Relaxed structures from a DFT study of an adlayer of atomic C on Co(0001)

They can include metastable forms and reference structures, such as a clean host or a free molecule. Learned potentials proposed many of the starting structures, and made any amorphous part.

A slab (CCo64, net moment 102 μB), relaxed in rev-vdW-DF2 with the first 32 atoms held:
65
Lattice="9.913 0 0 -4.9565 8.5849 0 0 0 20" pbc="T T F"
Co 0 1.431 6
Co 2.478 1.431 6
Co 4.957 1.431 6
Co 7.435 1.431 6
Co -1.239 3.577 6
Co 1.239 3.577 6
Co 3.717 3.577 6
Co 6.196 3.577 6
Co -2.478 5.723 6
Co 0 5.723 6
Co 2.478 5.723 6
Co 4.957 5.723 6
Co -3.717 7.87 6
Co -1.239 7.87 6
Co 1.239 7.87 6
Co 3.717 7.87 6
Co 1.239 0.715 8.001
Co 3.717 0.715 8.001
Co 6.196 0.715 8.001
Co 8.674 0.715 8.001
Co 0 2.862 8.001
Co 2.478 2.862 8.001
Co 4.957 2.862 8.001
Co 7.435 2.862 8.001
Co -1.239 5.008 8.001
Co 1.239 5.008 8.001
Co 3.717 5.008 8.001
Co 6.196 5.008 8.001
Co -2.478 7.154 8.001
Co 0 7.154 8.001
Co 2.478 7.154 8.001
Co 4.957 7.154 8.001
Co 0.006 1.425 10.039
Co 2.485 1.426 10.033
Co 4.964 1.424 10.035
Co 7.441 1.426 10.033
Co -1.228 3.571 10.039
Co 1.242 3.572 10.04
Co 3.722 3.573 10.034
Co 6.204 3.572 10.035
Co -2.47 5.724 10.041
Co 0.007 5.72 10.032
Co 2.484 5.722 10.04
Co 4.963 5.719 10.033
Co -3.711 7.865 10.041
Co -1.236 7.86 10.04
Co 1.249 7.861 10.038
Co 3.725 7.866 10.039
Co 1.246 0.713 11.978
Co 3.716 0.72 11.974
Co 6.204 0.721 11.974
Co 8.676 0.713 11.978
Co 0.003 2.827 11.981
Co 2.486 2.852 11.974
Co 4.959 2.86 11.971
Co 7.433 2.85 11.974
Co -1.302 4.961 12.028
Co 1.304 4.97 12.03
Co 3.729 5.004 11.974
Co 6.191 5.005 11.974
Co 4.962 7.148 11.978
Co -2.498 7.166 11.984
Co 0.009 7.23 12.029
Co 2.51 7.166 11.981
C -0.008 5.726 12.963

A slab (CCo64, net moment 102.2 μB), relaxed in rev-vdW-DF2 with the first 32 atoms held:
65
Lattice="9.913 0 0 -4.9565 8.5849 0 0 0 20" pbc="T T F"
Co 0 1.431 6
Co 2.478 1.431 6
Co 4.957 1.431 6
Co 7.435 1.431 6
Co -1.239 3.577 6
Co 1.239 3.577 6
Co 3.717 3.577 6
Co 6.196 3.577 6
Co -2.478 5.723 6
Co 0 5.723 6
Co 2.478 5.723 6
Co 4.957 5.723 6
Co -3.717 7.87 6
Co -1.239 7.87 6
Co 1.239 7.87 6
Co 3.717 7.87 6
Co 1.239 0.715 8.001
Co 3.717 0.715 8.001
Co 6.196 0.715 8.001
Co 8.674 0.715 8.001
Co 0 2.862 8.001
Co 2.478 2.862 8.001
Co 4.957 2.862 8.001
Co 7.435 2.862 8.001
Co -1.239 5.008 8.001
Co 1.239 5.008 8.001
Co 3.717 5.008 8.001
Co 6.196 5.008 8.001
Co -2.478 7.154 8.001
Co 0 7.154 8.001
Co 2.478 7.154 8.001
Co 4.957 7.154 8.001
Co 0.005 1.427 10.05
Co 4.963 1.427 10.031
Co 7.441 1.427 10.031
Co -1.233 3.573 10.019
Co 1.244 3.575 10.05
Co 3.727 3.574 10.015
Co 6.203 3.574 10.041
Co -2.472 5.719 10.041
Co 0.007 5.72 10.031
Co 2.485 5.72 10.031
Co 4.963 5.719 10.039
Co -3.71 7.863 10.015
Co -1.233 7.866 10.031
Co 1.246 7.866 10.034
Co 3.724 7.865 10.031
Co 2.486 1.426 10.05
Co 3.735 0.705 11.981
Co 6.197 0.714 11.968
Co 8.659 0.704 11.978
Co 4.961 2.859 11.972
Co 7.438 2.857 11.973
Co -1.234 5.007 11.973
Co 1.242 5.027 11.978
Co 3.72 5.009 11.971
Co 6.201 5.005 11.98
Co -2.474 7.152 11.972
Co 0.002 7.153 11.968
Co 2.48 7.153 11.969
Co 4.957 7.151 11.971
Co 1.235 0.662 12.065
Co -0.032 2.88 12.07
Co 2.523 2.892 12.065
C 1.258 2.135 13.06

A slab (C4Co64, net moment 96.5 μB), relaxed in rev-vdW-DF2 with the first 32 atoms held:
68
Lattice="9.913 0 0 -4.9565 8.5849 0 0 0 20" pbc="T T F"
Co 0 1.431 6
Co 2.478 1.431 6
Co 4.957 1.431 6
Co 7.435 1.431 6
Co -1.239 3.577 6
Co 1.239 3.577 6
Co 3.717 3.577 6
Co 6.196 3.577 6
Co -2.478 5.723 6
Co 0 5.723 6
Co 2.478 5.723 6
Co 4.957 5.723 6
Co -3.717 7.87 6
Co -1.239 7.87 6
Co 1.239 7.87 6
Co 3.717 7.87 6
Co 1.239 0.715 8.001
Co 3.717 0.715 8.001
Co 6.196 0.715 8.001
Co 8.674 0.715 8.001
Co 0 2.862 8.001
Co 2.478 2.862 8.001
Co 4.957 2.862 8.001
Co 7.435 2.862 8.001
Co -1.239 5.008 8.001
Co 1.239 5.008 8.001
Co 3.717 5.008 8.001
Co 6.196 5.008 8.001
Co -2.478 7.154 8.001
Co 0 7.154 8.001
Co 2.478 7.154 8.001
Co 4.957 7.154 8.001
Co 0 1.438 10.032
Co 2.478 1.431 10.016
Co 4.957 1.438 10.032
Co 7.434 1.431 10.017
Co -1.233 3.573 10.03
Co 1.233 3.573 10.032
Co 3.724 3.573 10.03
Co 6.189 3.573 10.032
Co -2.478 5.731 10.032
Co -0.001 5.724 10.017
Co 2.478 5.731 10.032
Co 4.956 5.723 10.016
Co -3.711 7.866 10.03
Co -1.246 7.866 10.032
Co 1.245 7.866 10.03
Co 3.711 7.866 10.032
Co 1.194 0.686 12.009
Co 3.762 0.689 12.008
Co 6.15 0.686 12.009
Co 8.72 0.689 12.008
Co 0.002 2.86 11.967
Co 2.481 2.915 12.009
Co 4.958 2.861 11.967
Co 7.437 2.915 12.009
Co -1.285 4.978 12.01
Co 1.286 4.981 12.008
Co 3.672 4.979 12.009
Co 6.241 4.981 12.008
Co -2.477 7.153 11.967
Co 0.003 7.209 12.009
Co 2.48 7.153 11.967
Co 4.959 7.208 12.009
C 2.476 1.432 12.98
C 7.432 1.432 12.98
C -0.002 5.725 12.979
C 4.954 5.725 12.98

A slab (C4Co64, net moment 97.3 μB), relaxed in rev-vdW-DF2 with the first 32 atoms held:
68
Lattice="9.913 0 0 -4.9565 8.5849 0 0 0 20" pbc="T T F"
Co 0 1.431 6
Co 2.478 1.431 6
Co 4.957 1.431 6
Co 7.435 1.431 6
Co -1.239 3.577 6
Co 1.239 3.577 6
Co 3.717 3.577 6
Co 6.196 3.577 6
Co -2.478 5.723 6
Co 0 5.723 6
Co 2.478 5.723 6
Co 4.957 5.723 6
Co -3.717 7.87 6
Co -1.239 7.87 6
Co 1.239 7.87 6
Co 3.717 7.87 6
Co 1.239 0.715 8.001
Co 3.717 0.715 8.001
Co 6.196 0.715 8.001
Co 8.674 0.715 8.001
Co 0 2.862 8.001
Co 2.478 2.862 8.001
Co 4.957 2.862 8.001
Co 7.435 2.862 8.001
Co -1.239 5.008 8.001
Co 1.239 5.008 8.001
Co 3.717 5.008 8.001
Co 6.196 5.008 8.001
Co -2.478 7.154 8.001
Co 0 7.154 8.001
Co 2.478 7.154 8.001
Co 4.957 7.154 8.001
Co 7.418 1.468 9.903
Co -0.021 1.426 10.049
Co 2.458 1.445 9.982
Co 4.97 1.393 10.026
Co 1.232 3.595 10.048
Co -2.433 5.724 9.989
Co 2.476 5.675 10.01
Co 5.011 5.701 9.972
Co -3.691 7.89 10.031
Co -1.218 7.873 10.01
Co 1.271 7.86 10.035
Co 3.742 3.522 10.069
Co -1.255 3.616 10.091
Co 6.165 3.585 10.082
Co 0.032 5.758 10.058
Co 3.72 7.887 10.077
C 3.767 6.267 11.249
C 8.524 2.005 11.313
Co 6.597 0.709 11.95
Co 3.431 0.668 11.989
Co 1.189 0.753 11.986
Co 2.453 2.875 11.963
Co 1.261 5.038 12.021
Co -1.152 5.134 12.005
Co 6.335 5.243 11.993
Co -2.427 7.187 11.953
Co 0.045 2.952 12.086
Co 5.085 7.248 12.083
Co 0.051 7.34 12.056
Co 4.909 2.455 12.185
Co 7.306 3.093 12.222
Co 3.914 4.718 12.248
Co 2.472 7.139 12.164
Co 8.838 0.632 12.488
C 5.033 0.587 12.72
C 5.554 3.944 12.858

A slab (C4Co64, net moment 96.2 μB), relaxed in rev-vdW-DF2 with the first 32 atoms held:
68
Lattice="9.913 0 0 -4.9565 8.5849 0 0 0 20" pbc="T T F"
Co 0 1.431 6
Co 2.478 1.431 6
Co 4.957 1.431 6
Co 7.435 1.431 6
Co -1.239 3.577 6
Co 1.239 3.577 6
Co 3.717 3.577 6
Co 6.196 3.577 6
Co -2.478 5.723 6
Co 0 5.723 6
Co 2.478 5.723 6
Co 4.957 5.723 6
Co -3.717 7.87 6
Co -1.239 7.87 6
Co 1.239 7.87 6
Co 3.717 7.87 6
Co 1.239 0.715 8.001
Co 3.717 0.715 8.001
Co 6.196 0.715 8.001
Co 8.674 0.715 8.001
Co 0 2.862 8.001
Co 2.478 2.862 8.001
Co 4.957 2.862 8.001
Co 7.435 2.862 8.001
Co -1.239 5.008 8.001
Co 1.239 5.008 8.001
Co 3.717 5.008 8.001
Co 6.196 5.008 8.001
Co -2.478 7.154 8.001
Co 0 7.154 8.001
Co 2.478 7.154 8.001
Co 4.957 7.154 8.001
Co 0.003 1.43 10.031
Co 2.478 1.43 10.021
Co 4.959 1.432 10.031
Co 7.428 1.426 10.02
Co -1.236 3.578 10.031
Co 1.233 3.572 10.02
Co 3.72 3.576 10.031
Co 6.195 3.576 10.021
Co -2.475 5.722 10.031
Co -0.001 5.722 10.021
Co 2.481 5.725 10.031
Co 4.95 5.719 10.02
Co -3.715 7.871 10.031
Co -1.246 7.865 10.02
Co 1.242 7.868 10.031
Co 3.717 7.868 10.021
Co 1.202 0.693 12.024
Co 3.764 0.686 12.005
Co 6.177 0.706 11.955
Co 8.672 0.776 12.001
Co 4.92 2.839 12.024
Co 7.481 2.832 12.005
Co -0.018 2.852 11.955
Co 2.477 2.923 12.001
Co -1.276 4.985 12.024
Co 1.285 4.978 12.005
Co 3.699 4.998 11.955
Co 6.194 5.069 12.001
Co -2.497 7.144 11.955
Co 2.442 7.131 12.024
Co 5.003 7.125 12.005
Co -0.001 7.215 12.001
C 2.499 1.452 12.98
C 6.216 3.598 12.98
C 0.021 5.745 12.98
C 3.738 7.891 12.98

A slab (C4Co64, net moment 97.1 μB), relaxed in rev-vdW-DF2 with the first 32 atoms held:
68
Lattice="9.913 0 0 -4.9565 8.5849 0 0 0 20" pbc="T T F"
Co 0 1.431 6
Co 2.478 1.431 6
Co 4.957 1.431 6
Co 7.435 1.431 6
Co -1.239 3.577 6
Co 1.239 3.577 6
Co 3.717 3.577 6
Co 6.196 3.577 6
Co -2.478 5.723 6
Co 0 5.723 6
Co 2.478 5.723 6
Co 4.957 5.723 6
Co -3.717 7.87 6
Co -1.239 7.87 6
Co 1.239 7.87 6
Co 3.717 7.87 6
Co 1.239 0.715 8.001
Co 3.717 0.715 8.001
Co 6.196 0.715 8.001
Co 8.674 0.715 8.001
Co 0 2.862 8.001
Co 2.478 2.862 8.001
Co 4.957 2.862 8.001
Co 7.435 2.862 8.001
Co -1.239 5.008 8.001
Co 1.239 5.008 8.001
Co 3.717 5.008 8.001
Co 6.196 5.008 8.001
Co -2.478 7.154 8.001
Co 0 7.154 8.001
Co 2.478 7.154 8.001
Co 4.957 7.154 8.001
Co 0.053 1.405 9.97
Co 2.514 1.435 9.989
Co 7.427 1.383 10.01
Co 4.98 1.459 10.049
Co 1.245 3.596 10.035
Co 3.726 3.571 10.021
Co 6.201 3.56 10.048
Co -0.022 5.746 10.011
Co 2.456 5.739 9.972
Co 4.962 5.692 10.011
Co -2.458 5.771 10.006
Co 1.217 7.878 10.024
Co -1.243 3.605 10.069
Co 3.735 7.817 10.071
Co -3.742 7.864 10.072
Co -1.252 7.9 10.059
C 8.727 1.975 11.242
Co 2.447 2.904 11.949
Co 6.451 4.968 11.95
Co 1.133 5.065 11.947
Co 2.424 7.147 11.945
Co 6.281 0.666 12.046
Co 3.73 0.778 12.031
Co 1.365 0.915 11.991
Co 3.39 4.948 11.972
Co -1.2 5.087 12.02
Co -0.052 7.178 11.97
Co -2.561 7.255 12.046
Co 7.407 2.866 12.121
Co 0.073 2.987 12.112
Co 8.851 0.427 12.238
Co 4.941 3.094 12.165
Co 4.857 6.756 12.2
C 4.928 4.932 12.829
C -4.372 8.22 12.847
C 5.059 1.529 12.973

A slab (C6Co64, net moment 93.8 μB), relaxed in rev-vdW-DF2 with the first 32 atoms held:
70
Lattice="9.913 0 0 -4.9565 8.5849 0 0 0 20" pbc="T T F"
Co 0 1.431 6
Co 2.478 1.431 6
Co 4.957 1.431 6
Co 7.435 1.431 6
Co -1.239 3.577 6
Co 1.239 3.577 6
Co 3.717 3.577 6
Co 6.196 3.577 6
Co -2.478 5.723 6
Co 0 5.723 6
Co 2.478 5.723 6
Co 4.957 5.723 6
Co -3.717 7.87 6
Co -1.239 7.87 6
Co 1.239 7.87 6
Co 3.717 7.87 6
Co 1.239 0.715 8.001
Co 3.717 0.715 8.001
Co 6.196 0.715 8.001
Co 8.674 0.715 8.001
Co 0 2.862 8.001
Co 2.478 2.862 8.001
Co 4.957 2.862 8.001
Co 7.435 2.862 8.001
Co -1.239 5.008 8.001
Co 1.239 5.008 8.001
Co 3.717 5.008 8.001
Co 6.196 5.008 8.001
Co -2.478 7.154 8.001
Co 0 7.154 8.001
Co 2.478 7.154 8.001
Co 4.957 7.154 8.001
Co 7.466 1.47 9.943
Co -0.037 1.417 9.973
Co 2.453 1.422 9.95
Co 1.222 3.543 9.968
Co 3.747 3.525 10.023
Co 6.179 3.541 10.017
Co -1.23 3.666 9.999
Co 2.481 5.671 10
Co -2.47 5.754 10.028
Co -3.732 7.885 9.987
Co -1.289 7.865 10.026
Co 1.245 7.868 10
Co 4.976 1.375 10.127
Co 4.973 5.748 10.103
Co 0.039 5.773 10.069
Co 3.674 7.851 10.118
C 8.672 1.284 11.515
C 3.979 6.65 11.611
Co -0.037 2.828 11.923
Co 2.45 2.794 11.9
Co 6.748 0.641 11.995
Co 1.111 0.824 11.964
Co 3.379 0.753 11.986
Co 7.578 2.871 11.952
Co 1.284 4.703 12.006
Co 3.65 4.811 12.031
Co 6.473 4.816 11.963
Co -1.116 5.181 12.057
Co 2.164 6.873 12.136
Co -2.673 7.168 12.054
Co -0.087 7.616 12.064
Co 5.032 2.767 12.197
C 5.073 0.925 12.5
Co 4.029 8.346 12.508
C 0.44 6.074 12.711
C -4.106 7.989 13.018
C 5.066 4.402 13.097
Co 5.157 6.296 13.078

A slab (C6Co64, net moment 93.3 μB), relaxed in rev-vdW-DF2 with the first 32 atoms held:
70
Lattice="9.913 0 0 -4.9565 8.5849 0 0 0 20" pbc="T T F"
Co 0 1.431 6
Co 2.478 1.431 6
Co 4.957 1.431 6
Co 7.435 1.431 6
Co -1.239 3.577 6
Co 1.239 3.577 6
Co 3.717 3.577 6
Co 6.196 3.577 6
Co -2.478 5.723 6
Co 0 5.723 6
Co 2.478 5.723 6
Co 4.957 5.723 6
Co -3.717 7.87 6
Co -1.239 7.87 6
Co 1.239 7.87 6
Co 3.717 7.87 6
Co 1.239 0.715 8.001
Co 3.717 0.715 8.001
Co 6.196 0.715 8.001
Co 8.674 0.715 8.001
Co 0 2.862 8.001
Co 2.478 2.862 8.001
Co 4.957 2.862 8.001
Co 7.435 2.862 8.001
Co -1.239 5.008 8.001
Co 1.239 5.008 8.001
Co 3.717 5.008 8.001
Co 6.196 5.008 8.001
Co -2.478 7.154 8.001
Co 0 7.154 8.001
Co 2.478 7.154 8.001
Co 4.957 7.154 8.001
Co 3.737 3.636 9.934
Co 2.446 1.382 9.952
Co -0.027 1.452 10.032
Co 7.381 1.456 9.977
Co -1.205 3.546 9.954
Co 1.263 3.549 10.045
Co 0.03 5.716 9.967
Co 4.959 5.736 10.023
Co 2.467 5.755 9.987
Co -3.724 7.832 9.992
Co 1.184 7.906 9.989
Co 3.691 7.894 9.998
Co 6.229 3.598 10.082
Co -1.245 7.834 10.09
Co 4.822 1.514 10.182
Co -2.421 5.689 10.201
C 6.866 0.311 11.562
Co 1.06 0.573 11.95
Co 8.632 0.85 11.95
Co 2.745 2.779 11.934
Co 3.687 5.034 11.931
Co 2.369 7.102 11.947
Co 6.316 2.071 12.046
Co 1.391 4.912 11.959
Co 4.737 7.202 11.964
Co 6.003 5.177 12.086
Co -2.766 7.192 12.106
Co 0.104 8.564 12.069
Co 0.28 2.785 12.203
Co -1.889 3.96 12.155
Co -0.662 6.154 12.172
C 4.423 1.769 12.29
C -0.254 4.474 12.701
C 6.478 3.645 13.024
C -1.232 7.674 12.989
C 1.616 1.865 13.088
Co 3.135 0.818 13.244
Co 4.716 3.35 13.226

A slab (C6Co64, net moment 94.8 μB), relaxed in rev-vdW-DF2 with the first 32 atoms held:
70
Lattice="9.913 0 0 -4.9565 8.5849 0 0 0 20" pbc="T T F"
Co 0 1.431 6
Co 2.478 1.431 6
Co 4.957 1.431 6
Co 7.435 1.431 6
Co -1.239 3.577 6
Co 1.239 3.577 6
Co 3.717 3.577 6
Co 6.196 3.577 6
Co -2.478 5.723 6
Co 0 5.723 6
Co 2.478 5.723 6
Co 4.957 5.723 6
Co -3.717 7.87 6
Co -1.239 7.87 6
Co 1.239 7.87 6
Co 3.717 7.87 6
Co 1.239 0.715 8.001
Co 3.717 0.715 8.001
Co 6.196 0.715 8.001
Co 8.674 0.715 8.001
Co 0 2.862 8.001
Co 2.478 2.862 8.001
Co 4.957 2.862 8.001
Co 7.435 2.862 8.001
Co -1.239 5.008 8.001
Co 1.239 5.008 8.001
Co 3.717 5.008 8.001
Co 6.196 5.008 8.001
Co -2.478 7.154 8.001
Co 0 7.154 8.001
Co 2.478 7.154 8.001
Co 4.957 7.154 8.001
Co 2.545 1.44 9.941
Co 6.167 3.574 9.898
Co 4.948 5.697 9.919
Co -0.009 1.436 9.96
Co -1.265 3.633 9.97
Co 3.756 3.598 9.952
Co -2.527 5.745 10.027
Co 0.009 5.731 10.043
Co 3.682 7.793 9.993
Co 1.21 7.864 10.022
Co 5.004 1.455 10.118
Co 7.491 1.468 10.131
Co 2.47 5.638 10.064
Co -1.257 7.833 10.058
Co -3.785 7.938 10.083
Co 1.24 3.494 10.17
C 6.651 5.336 11.791
Co 2.457 6.981 11.932
Co 9.017 0.348 12.019
Co 3.675 0.66 11.96
Co 1.373 1.189 12.002
Co -0.494 2.801 12.033
Co 7.071 3.291 12.014
Co 5.052 4.326 11.976
Co -1.304 5.12 11.959
Co -2.635 7.158 12.025
Co 6.545 0.513 12.1
Co 3.03 2.95 12.091
Co 1.109 4.948 12.07
Co 4.833 6.623 12.071
Co -0.016 7.186 12.106
C 1.264 3.099 12.251
C 7.88 1.735 12.359
C -4.183 8.126 12.416
C 5.045 0.254 13.066
Co 5.083 2.137 13.155
Co 3.193 5.189 13.219
C 4.113 3.64 13.42

A slab (C6Co64, net moment 93.7 μB), relaxed in rev-vdW-DF2 with the first 32 atoms held:
70
Lattice="9.913 0 0 -4.9565 8.5849 0 0 0 20" pbc="T T F"
Co 0 1.431 6
Co 2.478 1.431 6
Co 4.957 1.431 6
Co 7.435 1.431 6
Co -1.239 3.577 6
Co 1.239 3.577 6
Co 3.717 3.577 6
Co 6.196 3.577 6
Co -2.478 5.723 6
Co 0 5.723 6
Co 2.478 5.723 6
Co 4.957 5.723 6
Co -3.717 7.87 6
Co -1.239 7.87 6
Co 1.239 7.87 6
Co 3.717 7.87 6
Co 1.239 0.715 8.001
Co 3.717 0.715 8.001
Co 6.196 0.715 8.001
Co 8.674 0.715 8.001
Co 0 2.862 8.001
Co 2.478 2.862 8.001
Co 4.957 2.862 8.001
Co 7.435 2.862 8.001
Co -1.239 5.008 8.001
Co 1.239 5.008 8.001
Co 3.717 5.008 8.001
Co 6.196 5.008 8.001
Co -2.478 7.154 8.001
Co 0 7.154 8.001
Co 2.478 7.154 8.001
Co 4.957 7.154 8.001
Co 7.48 1.457 9.873
Co 1.218 7.807 9.871
Co -0.001 1.421 10.024
Co 2.514 1.423 9.985
Co 1.193 3.525 9.999
Co 3.706 3.554 9.998
Co 6.175 3.558 9.992
Co 0.019 5.738 10.043
Co -2.454 5.768 10.05
Co -3.71 7.882 10.005
Co -1.249 7.875 10.034
Co 5.028 1.387 10.111
Co -1.302 3.648 10.102
Co 2.487 5.739 10.073
Co 3.699 7.86 10.089
Co 5 5.742 10.199
C 8.64 1.224 11.477
C 3.848 6.701 11.616
Co 6.976 0.124 11.805
Co 1.3 0.836 11.957
Co 3.674 0.798 12.001
Co 2.439 2.813 11.951
Co 4.897 2.922 11.977
Co 6.613 4.698 11.987
Co 1.292 4.781 11.964
Co 3.618 4.825 12.004
Co -2.45 7.21 12.032
Co 0.093 7.528 12.036
C 5.547 1.177 12.147
Co 7.223 2.386 12.105
Co -0.178 2.79 12.051
Co -0.991 5.373 12.268
Co 4.198 8.357 12.506
C -1.732 3.801 12.567
Co 5.285 6.254 12.792
Co 2.336 6.694 12.865
C -3.945 7.918 12.906
C 0.567 6.071 13.001

A slab (C8Co64, net moment 89.5 μB), relaxed in rev-vdW-DF2 with the first 32 atoms held:
72
Lattice="9.913 0 0 -4.9565 8.5849 0 0 0 20" pbc="T T F"
Co 0 1.431 6
Co 2.478 1.431 6
Co 4.957 1.431 6
Co 7.435 1.431 6
Co -1.239 3.577 6
Co 1.239 3.577 6
Co 3.717 3.577 6
Co 6.196 3.577 6
Co -2.478 5.723 6
Co 0 5.723 6
Co 2.478 5.723 6
Co 4.957 5.723 6
Co -3.717 7.87 6
Co -1.239 7.87 6
Co 1.239 7.87 6
Co 3.717 7.87 6
Co 1.239 0.715 8.001
Co 3.717 0.715 8.001
Co 6.196 0.715 8.001
Co 8.674 0.715 8.001
Co 0 2.862 8.001
Co 2.478 2.862 8.001
Co 4.957 2.862 8.001
Co 7.435 2.862 8.001
Co -1.239 5.008 8.001
Co 1.239 5.008 8.001
Co 3.717 5.008 8.001
Co 6.196 5.008 8.001
Co -2.478 7.154 8.001
Co 0 7.154 8.001
Co 2.478 7.154 8.001
Co 4.957 7.154 8.001
Co -0.045 1.46 9.908
Co -1.293 3.59 9.947
Co 3.78 3.613 9.9
Co -2.484 5.687 9.94
Co 3.775 7.86 9.927
Co 4.879 1.43 9.954
Co 6.17 3.486 10.041
Co 2.518 5.726 9.963
Co -3.72 7.879 9.976
Co 2.432 1.391 10.133
Co 7.42 1.358 10.066
Co 1.32 3.601 10.073
Co 0.03 5.7 10.11
Co 5.002 5.757 10.096
Co -1.269 7.877 10.121
Co 1.219 7.887 10.197
C 3.654 6.692 11.439
C 8.792 1.446 11.605
C 1.683 2.243 11.742
Co 3.515 2.572 11.932
Co -0.134 2.957 11.885
Co -2.583 6.872 11.923
Co 0.659 0.692 12.03
Co 7.36 2.705 12.044
Co 6.303 4.766 11.97
Co -1.337 4.914 11.973
C 0.475 5.209 12.035
Co 3.844 4.86 12.098
Co -0.252 7.098 12.124
Co 3.048 8.468 12.109
Co 5.657 1.034 12.168
Co 1.985 6.296 12.258
C 1.333 7.98 12.488
Co 3.053 0.396 12.56
Co 1.765 3.991 12.605
Co 5.088 6.805 12.701
C -3.458 8.033 13.017
C 4.325 1.581 13.229
Co 5.232 3.216 13.43
C 5.139 5.075 13.359

A slab (C8Co64, net moment 90.6 μB), relaxed in rev-vdW-DF2 with the first 32 atoms held:
72
Lattice="9.913 0 0 -4.9565 8.5849 0 0 0 20" pbc="T T F"
Co 0 1.431 6
Co 2.478 1.431 6
Co 4.957 1.431 6
Co 7.435 1.431 6
Co -1.239 3.577 6
Co 1.239 3.577 6
Co 3.717 3.577 6
Co 6.196 3.577 6
Co -2.478 5.723 6
Co 0 5.723 6
Co 2.478 5.723 6
Co 4.957 5.723 6
Co -3.717 7.87 6
Co -1.239 7.87 6
Co 1.239 7.87 6
Co 3.717 7.87 6
Co 1.239 0.715 8.001
Co 3.717 0.715 8.001
Co 6.196 0.715 8.001
Co 8.674 0.715 8.001
Co 0 2.862 8.001
Co 2.478 2.862 8.001
Co 4.957 2.862 8.001
Co 7.435 2.862 8.001
Co -1.239 5.008 8.001
Co 1.239 5.008 8.001
Co 3.717 5.008 8.001
Co 6.196 5.008 8.001
Co -2.478 7.154 8.001
Co 0 7.154 8.001
Co 2.478 7.154 8.001
Co 4.957 7.154 8.001
Co 7.412 1.447 9.947
Co 4.99 5.718 9.928
Co 3.736 7.859 9.946
Co 0.01 1.393 9.981
Co 2.497 1.413 9.962
Co 4.912 1.447 9.958
Co 1.192 3.54 9.991
Co 3.708 3.599 10.01
Co -2.486 5.667 9.968
Co 0.01 5.747 9.987
Co 2.487 5.665 9.972
Co -1.23 7.898 10.033
Co 1.299 7.911 10.013
Co 6.116 3.54 10.338
Co -1.252 3.578 10.276
Co -3.718 7.81 10.261
C 7.551 0.234 11.546
C 2.047 2.53 11.487
C 1.33 5.868 11.54
C 4.596 6.822 11.494
Co 9.429 0.186 12.023
Co 3.81 2.242 12.036
Co 4.476 4.904 12.026
Co -1.97 6.871 12.004
Co 2.759 6.995 11.981
Co 0.2 7.29 11.97
Co 1.865 0.655 12.131
Co 5.834 0.853 12.052
Co 0.276 2.535 12.108
Co 2.221 4.3 12.06
Co 7.796 2.085 12.155
Co -2.65 4.663 12.18
Co -0.219 4.993 12.21
C -1.225 3.568 12.561
Co 5.787 6.719 12.927
Co 5.743 3.102 13.127
Co 3.839 0.15 13.348
C 5.792 4.935 13.298
C -2.77 7.867 13.332
C 4.874 1.602 13.486

A slab (C8Co64, net moment 89.3 μB), relaxed in rev-vdW-DF2 with the first 32 atoms held:
72
Lattice="9.913 0 0 -4.9565 8.5849 0 0 0 20" pbc="T T F"
Co 0 1.431 6
Co 2.478 1.431 6
Co 4.957 1.431 6
Co 7.435 1.431 6
Co -1.239 3.577 6
Co 1.239 3.577 6
Co 3.717 3.577 6
Co 6.196 3.577 6
Co -2.478 5.723 6
Co 0 5.723 6
Co 2.478 5.723 6
Co 4.957 5.723 6
Co -3.717 7.87 6
Co -1.239 7.87 6
Co 1.239 7.87 6
Co 3.717 7.87 6
Co 1.239 0.715 8.001
Co 3.717 0.715 8.001
Co 6.196 0.715 8.001
Co 8.674 0.715 8.001
Co 0 2.862 8.001
Co 2.478 2.862 8.001
Co 4.957 2.862 8.001
Co 7.435 2.862 8.001
Co -1.239 5.008 8.001
Co 1.239 5.008 8.001
Co 3.717 5.008 8.001
Co 6.196 5.008 8.001
Co -2.478 7.154 8.001
Co 0 7.154 8.001
Co 2.478 7.154 8.001
Co 4.957 7.154 8.001
Co 2.425 5.743 9.909
Co 5.006 5.738 9.946
Co -0.015 1.395 9.968
Co 2.514 1.443 9.958
Co 7.435 1.37 9.974
Co 4.977 1.485 9.964
Co -1.265 3.535 9.997
Co 1.208 3.564 9.989
Co 3.72 3.612 10.04
Co 6.174 3.557 10.002
Co -2.451 5.742 9.96
Co -0.01 5.725 10.027
Co -3.69 7.862 10.068
Co 1.215 7.888 10.085
Co 3.74 7.783 10.219
Co -1.224 7.929 10.194
C 1.246 1.68 11.393
Co 7.295 2.731 11.936
Co 6.357 4.932 11.923
Co 3.672 5.253 11.887
Co 2.503 2.983 12.005
Co -1.255 4.817 11.991
Co 1.275 4.97 11.983
Co 7.473 0.194 12.11
Co -2.389 6.888 12.066
Co -0.053 6.901 12.109
Co 0.016 0.253 12.212
Co 4.979 0.655 12.152
Co -0.074 2.745 12.2
Co 4.891 3.133 12.212
C 3.733 7.261 12.153
Co 2.463 0.617 12.334
C 8.564 1.537 12.546
C 3.759 1.822 12.771
C 1.071 8.06 13.016
C 0.068 4.331 13.08
C 4.974 4.759 13.092
C -3.526 7.898 13.083
Co 5.122 6.602 13.193
Co 2.249 6.692 13.166
